Relaxed structures from a DFT study of the etch step SF4(g) → 3 F (each on 1 Si) + SF (on 1 N), with the surface's Si-N parted (SF4 breaking its S-F bond) on bare β-Si3N4(0001)

They can include metastable forms, forms that only their symmetry keeps from distorting, and reference structures, such as a clean host or a free molecule. Many lattices were held, and may come from another functional. Learned potentials proposed many of the starting structures, and made any amorphous part.

A slab (4 F, 18 H, 60 N, 1 S and 45 Si atoms), relaxed in r2SCAN+rVV10 with the first 60 atoms held:
128
Lattice="13.1581 0 0 -6.5791 11.3953 0 0 0 25" pbc="T T F"
H 10.907 0.976 6
H 6.859 1.361 6
H 1.971 1.461 6
H 4.328 4.775 6
H 0.28 5.159 6
H 8.55 5.26 6
H -2.251 8.573 6
H 6.859 8.958 6
H 1.971 9.058 6
H 4.546 1.866 6.36
H -0.657 2.727 6.36
H 9.269 3.005 6.359
H -2.033 5.664 6.36
H 5.922 6.525 6.36
H 2.689 6.803 6.359
H 4.546 9.463 6.36
H -0.657 10.323 6.36
H -3.89 10.602 6.359
N 8.772 0 7.197
Si 10.487 0.212 7.197
Si 7.731 1.379 7.197
Si 1.52 2.207 7.197
N -0.203 2.392 7.197
N 4.609 2.426 7.197
N 8.752 2.779 7.197
N 2.193 3.798 7.197
Si 3.908 4.011 7.197
Si 1.152 5.177 7.197
Si 8.099 6.006 7.197
N -1.97 6.225 7.197
N 6.376 6.191 7.197
N 2.173 6.577 7.197
N -4.386 7.597 7.197
Si -2.672 7.809 7.197
Si 7.731 8.975 7.197
Si 1.52 9.804 7.197
N -0.203 9.989 7.197
N 4.609 10.023 7.197
N -4.406 10.375 7.197
N 4.386 0 8.649
N 10.985 1.02 8.649
N 1.97 1.372 8.649
N 6.783 1.406 8.649
Si 5.059 1.591 8.649
Si -1.152 2.42 8.649
Si 9.251 3.586 8.649
N -2.193 3.799 8.649
N 4.406 4.818 8.649
N 0.203 5.205 8.649
N 8.549 5.171 8.649
Si -1.52 5.389 8.649
Si 5.427 6.218 8.649
Si 2.672 7.384 8.649
N 4.386 7.597 8.649
N -2.173 8.617 8.649
N 1.97 8.969 8.649
N 6.782 9.003 8.649
Si 5.059 9.188 8.649
Si -1.152 10.017 8.649
Si -3.908 11.183 8.649
Si 10.494 0.197 10.068
Si 7.742 1.376 10.064
Si 1.505 2.236 10.099
N -0.211 2.371 10.098
N 4.644 2.427 10.114
N 8.772 2.744 10.066
Si 3.939 4.015 10.094
Si 1.134 5.238 10.102
Si 8.075 5.987 10.057
N -1.945 6.219 10.092
N 6.367 6.177 10.068
N 2.169 6.63 10.129
Si -2.646 7.801 10.124
Si 7.718 8.979 10.146
Si 1.496 9.796 10.075
N -0.223 9.979 10.101
N 4.635 10.02 10.095
N -4.424 10.406 10.133
N 2.192 11.381 10.129
N 2.196 3.846 10.164
N 8.773 7.587 10.189
N 8.607 5.075 11.385
N 10.921 1.045 11.52
N 6.812 1.352 11.536
N 2.055 9.036 11.538
Si -3.878 11.299 11.512
N 4.388 0.016 11.622
N 2.041 1.479 11.568
Si 5.091 1.619 11.647
Si -1.112 2.391 11.633
Si 9.279 3.507 11.565
N 10.985 3.74 11.569
N 4.439 4.859 11.574
N 0.147 5.238 11.599
Si -1.633 5.349 11.59
Si 5.536 6.232 11.598
N 4.442 7.585 11.648
N -2.163 8.627 11.587
N 6.769 8.959 11.596
Si 5.044 9.218 11.61
Si -1.132 10.024 11.628
Si 2.708 7.414 11.652
Si 8.713 6.135 12.69
Si 10.452 0.041 12.792
Si 7.941 1.47 12.799
Si 3.873 3.814 12.795
Si 1.376 5.315 12.78
N -2.569 6.142 12.824
N 6.815 6.391 12.791
Si 1.398 9.978 12.79
N -0.197 2.291 13.015
Si 1.429 2.303 13.008
N 4.666 2.444 13.04
N 8.797 2.804 13.016
Si -2.643 7.841 13.047
Si 7.19 8.045 13.005
N 4.567 10.016 13.009
N -0.176 10.107 12.997
N -4.551 10.595 13.014
N 2.177 6.673 13.056
N 2.203 3.884 13.188
N 8.792 0.037 13.275
N -4.333 7.763 13.287
S -5.355 10.864 14.186
F 2.072 1.615 14.341
F -1.929 8.432 14.316
F 6.57 8.71 14.323
F -4.539 10.425 15.482

A slab (4 F, 18 H, 60 N, 1 S and 45 Si atoms), relaxed in r2SCAN+rVV10 with the first 60 atoms held:
128
Lattice="13.1581 0 0 -6.5791 11.3953 0 0 0 25" pbc="T T F"
H 10.907 0.976 6
H 6.859 1.361 6
H 1.971 1.461 6
H 4.328 4.775 6
H 0.28 5.159 6
H 8.55 5.26 6
H -2.251 8.573 6
H 6.859 8.958 6
H 1.971 9.058 6
H 4.546 1.866 6.36
H -0.657 2.727 6.36
H 9.269 3.005 6.359
H -2.033 5.664 6.36
H 5.922 6.525 6.36
H 2.689 6.803 6.359
H 4.546 9.463 6.36
H -0.657 10.323 6.36
H -3.89 10.602 6.359
N 8.772 0 7.197
Si 10.487 0.212 7.197
Si 7.731 1.379 7.197
Si 1.52 2.207 7.197
N -0.203 2.392 7.197
N 4.609 2.426 7.197
N 8.752 2.779 7.197
N 2.193 3.798 7.197
Si 3.908 4.011 7.197
Si 1.152 5.177 7.197
Si 8.099 6.006 7.197
N -1.97 6.225 7.197
N 6.376 6.191 7.197
N 2.173 6.577 7.197
N -4.386 7.597 7.197
Si -2.672 7.809 7.197
Si 7.731 8.975 7.197
Si 1.52 9.804 7.197
N -0.203 9.989 7.197
N 4.609 10.023 7.197
N -4.406 10.375 7.197
N 4.386 0 8.649
N 10.985 1.02 8.649
N 1.97 1.372 8.649
N 6.783 1.406 8.649
Si 5.059 1.591 8.649
Si -1.152 2.42 8.649
Si 9.251 3.586 8.649
N -2.193 3.799 8.649
N 4.406 4.818 8.649
N 0.203 5.205 8.649
N 8.549 5.171 8.649
Si -1.52 5.389 8.649
Si 5.427 6.218 8.649
Si 2.672 7.384 8.649
N 4.386 7.597 8.649
N -2.173 8.617 8.649
N 1.97 8.969 8.649
N 6.782 9.003 8.649
Si 5.059 9.188 8.649
Si -1.152 10.017 8.649
Si -3.908 11.183 8.649
N 8.778 0.009 10.118
Si 10.512 0.178 10.109
Si 7.745 1.403 10.076
Si 1.508 2.202 10.11
N -0.225 2.377 10.108
N 4.639 2.415 10.106
N 8.751 2.819 10.116
N 2.184 3.794 10.121
Si 3.909 3.983 10.064
Si 1.156 5.207 10.115
Si 8.067 6.008 10.069
N -1.941 6.209 10.107
N 6.351 6.156 10.103
N 2.163 6.61 10.091
N 8.77 7.597 10.121
Si -2.659 7.784 10.072
Si 7.748 9.008 10.071
Si 1.488 9.814 10.065
N -0.235 9.961 10.108
N 4.649 10.009 10.097
N -4.423 10.423 10.11
N 6.813 1.335 11.545
Si -1.226 2.395 11.508
N 4.323 4.841 11.518
N 8.574 5.229 11.546
N 4.397 7.586 11.54
N -2.259 8.626 11.539
N 6.801 8.923 11.527
N 2.029 9.028 11.517
N 4.376 0.008 11.587
N 10.968 0.983 11.598
N 1.913 1.41 11.609
Si 5.078 1.586 11.633
Si 9.214 3.609 11.644
N 10.962 3.8 11.65
N 0.238 5.193 11.599
Si -1.488 5.416 11.629
Si 5.409 6.189 11.613
Si 2.683 7.409 11.579
Si 5.068 9.175 11.606
Si -1.178 10.008 11.634
Si -3.919 11.202 11.643
Si 7.972 1.419 12.792
Si 3.841 3.805 12.769
Si 7.889 6.15 12.796
Si -2.758 7.597 12.792
Si 7.91 9.047 12.801
Si 1.343 9.945 12.774
N 4.612 2.42 13.007
N -0.224 2.503 12.994
N 8.75 2.804 13.034
Si 1.253 5.329 13.029
N -2.047 6.182 13.012
N 6.306 6.169 13.03
N 2.202 6.676 12.984
N -0.24 9.946 13.017
N 4.653 9.955 12.996
N -4.352 10.346 13.016
Si 10.55 0.043 13.052
Si 1.554 2.251 13.063
N 2.202 3.853 13.203
N 2.195 11.359 13.218
N 8.728 7.588 13.269
S -1.156 3.214 14.101
F 0.353 5.334 14.345
F 10.993 0.848 14.353
F 1.821 1.425 14.364
F -0.421 2.797 15.439
